Relaxed structures: P4/nmm PbClF(001) on I-42d CdSnP2(100)

4 cells of PbClF(001) on 1 of CdSnP2(100), with [110] along [010]; the film is strained by +2.3% and +0.0% in the plane and −1.3% along its normal. The learned potential PET-MAD placed the film on the substrate, for up to three pairs of terminations. DFT then relaxed up to 6 Å on each side of the interface, with the rest of the substrate held and the rest of the film rigid, and the same atoms of each slab alone.

The interface (16 Cd, 24 Cl, 24 F, 32 P, 24 Pb and 16 Sn atoms), relaxed in r2SCAN+rVV10:
136
Lattice="5.9115 0 0 0 11.5636 0 0 0 57.6" pbc="T T F"
P 3.879 8.161 6.542
P 2.323 9.686 6.62
Sn 3.438 0.091 8.002
Sn 0.063 8.886 8.011
Cd 3.311 6.327 8.221
Cd 5.4 2.183 8.415
P 1.642 1.321 9.41
P 4.406 4.334 9.439
P 1.308 7.211 9.468
P 4.55 10.14 9.677
Sn 2.901 2.884 10.937
Cd 2.915 8.645 10.949
Cd 0.101 0.061 11.046
Sn 5.895 5.75 10.974
P 4.387 1.445 12.449
P 1.478 4.336 12.402
P 4.48 7.227 12.449
P 1.478 10.118 12.495
Sn 2.956 0 13.926
Cd 0 2.891 13.926
Cd 2.956 5.782 13.926
Sn 0 8.673 13.926
P 1.524 1.445 15.404
P 1.431 7.227 15.404
P 4.434 10.118 15.358
P 4.434 4.336 15.451
Cd 0 0 16.882
Sn 2.956 2.891 16.882
Sn 0 5.782 16.882
Cd 2.956 8.673 16.882
P 1.478 4.336 18.314
P 4.387 1.445 18.36
P 4.48 7.227 18.36
P 1.478 10.118 18.407
Sn 2.956 0 19.838
Cd 0 2.891 19.838
Cd 2.956 5.782 19.838
Sn 0 8.673 19.838
P 1.524 1.445 21.316
P 1.431 7.227 21.316
P 4.434 10.118 21.269
P 4.434 4.336 21.362
Cd 0 0 22.794
Sn 2.956 2.891 22.794
Sn 0 5.782 22.794
Cd 2.956 8.673 22.794
P 1.478 4.336 24.225
P 4.387 1.445 24.271
P 4.48 7.227 24.271
P 1.478 10.118 24.318
Cd 2.807 5.908 25.654
Cd 0.055 2.85 25.78
Sn 0.03 8.681 25.798
Sn 3.006 11.489 25.754
P 4.331 4.429 26.965
P 1.653 1.38 27.243
P 1.359 7.173 27.3
P 4.397 10.033 27.343
Cd 5.625 0.356 28.516
Sn 2.93 3.12 28.559
Sn 5.417 5.995 28.627
Cd 3.303 8.025 28.751
P 0.73 4 29.84
P 5.065 2.397 29.911
Cl 2.047 7.778 31.192
Cl 4.796 10.564 31.498
Cl 1.916 1.653 31.788
Cl 4.34 4.888 31.908
Pb 4.639 1.766 32.72
Pb 1.603 4.653 32.735
Pb 4.582 7.633 32.852
Pb 1.687 10.498 32.868
F 0.215 3.276 34.232
F 0.182 6.235 34.23
F 0.248 9.045 34.229
F 3.193 9.034 34.224
F 0.278 0.286 34.272
F 3.145 0.269 34.311
F 3.091 3.291 34.27
F 3.141 6.305 34.259
Pb 4.602 4.705 35.642
Pb 1.694 1.827 35.7
Pb 1.656 7.584 35.763
Pb 4.656 10.51 35.761
Cl 4.64 1.825 36.745
Cl 1.684 4.715 36.745
Cl 4.64 7.606 36.745
Cl 1.684 10.497 36.745
Cl 1.685 1.825 38.868
Cl 4.641 4.716 38.868
Cl 1.685 7.606 38.868
Cl 4.641 10.497 38.868
Pb 4.639 1.825 39.901
Pb 1.684 4.716 39.901
Pb 4.639 7.607 39.901
Pb 1.684 10.498 39.901
F 0.206 0.379 41.36
F 3.163 0.38 41.36
F 0.207 3.27 41.36
F 3.162 3.269 41.36
F 0.206 6.16 41.36
F 3.163 6.161 41.36
F 0.207 9.052 41.36
F 3.162 9.051 41.36
Pb 1.686 1.829 42.817
Pb 4.642 4.72 42.817
Pb 1.686 7.611 42.817
Pb 4.642 10.502 42.817
Cl 4.64 1.825 43.848
Cl 1.684 4.715 43.848
Cl 4.64 7.606 43.848
Cl 1.684 10.497 43.848
Cl 1.685 1.825 45.971
Cl 4.641 4.716 45.971
Cl 1.685 7.606 45.971
Cl 4.641 10.497 45.971
Pb 4.64 1.827 47.022
Pb 1.684 4.718 47.022
Pb 4.64 7.609 47.022
Pb 1.684 10.5 47.022
F 0.21 0.381 48.481
F 3.168 0.381 48.487
F 0.212 3.272 48.487
F 3.166 3.272 48.481
F 0.21 6.163 48.481
F 3.168 6.163 48.487
F 0.212 9.053 48.487
F 3.166 9.054 48.481
Pb 1.679 1.833 49.956
Pb 4.635 4.723 49.956
Pb 1.679 7.614 49.956
Pb 4.635 10.505 49.956
Cl 4.65 1.827 51.017
Cl 1.694 4.718 51.017
Cl 4.65 7.609 51.017
Cl 1.694 10.499 51.017

The strained slab of P4/nmm PbClF(001) alone (24 Cl, 24 F and 24 Pb atoms), relaxed in r2SCAN+rVV10:
72
Lattice="5.9115 0 0 0 11.5636 0 0 0 33.6" pbc="T T F"
Cl 1.707 1.809 7.179
Cl 4.662 4.707 7.185
Cl 1.71 7.596 7.19
Cl 4.66 10.483 7.192
Pb 4.595 1.819 8.243
Pb 1.642 4.708 8.242
Pb 4.597 7.601 8.242
Pb 1.637 10.491 8.23
F 0.209 0.366 9.699
F 3.156 0.366 9.692
F 0.206 3.264 9.694
F 3.162 3.259 9.701
F 0.202 6.154 9.699
F 3.167 6.162 9.694
F 3.16 9.046 9.693
F 0.207 9.05 9.693
Pb 1.674 1.819 11.153
Pb 4.629 4.707 11.15
Pb 1.674 7.599 11.15
Pb 4.628 10.491 11.153
Cl 4.637 1.817 12.187
Cl 1.682 4.708 12.187
Cl 4.637 7.599 12.187
Cl 1.682 10.49 12.187
Cl 1.683 1.817 14.309
Cl 4.638 4.708 14.309
Cl 1.683 7.599 14.309
Cl 4.638 10.49 14.309
Pb 4.637 1.818 15.342
Pb 1.681 4.708 15.342
Pb 4.637 7.599 15.342
Pb 1.681 10.49 15.342
F 0.203 0.371 16.802
F 3.16 0.372 16.802
F 0.205 3.263 16.802
F 3.159 3.262 16.802
F 0.203 6.153 16.802
F 3.16 6.154 16.802
F 0.205 9.045 16.802
F 3.159 9.044 16.802
Pb 1.683 1.821 18.259
Pb 4.639 4.712 18.259
Pb 1.683 7.603 18.259
Pb 4.639 10.494 18.259
Cl 4.637 1.817 19.29
Cl 1.682 4.708 19.29
Cl 4.637 7.599 19.29
Cl 1.682 10.49 19.29
Cl 1.683 1.817 21.412
Cl 4.638 4.708 21.412
Cl 1.683 7.599 21.412
Cl 4.638 10.49 21.412
Pb 4.637 1.82 22.464
Pb 1.681 4.711 22.464
Pb 4.637 7.602 22.464
Pb 1.681 10.492 22.464
F 0.208 0.374 23.923
F 3.165 0.373 23.929
F 0.209 3.264 23.929
F 3.163 3.265 23.923
F 0.208 6.156 23.923
F 3.165 6.155 23.929
F 0.209 9.046 23.929
F 3.163 9.046 23.923
Pb 1.676 1.825 25.397
Pb 4.632 4.716 25.397
Pb 1.676 7.607 25.397
Pb 4.632 10.498 25.397
Cl 4.647 1.819 26.459
Cl 1.691 4.71 26.459
Cl 4.647 7.601 26.459
Cl 1.691 10.492 26.459
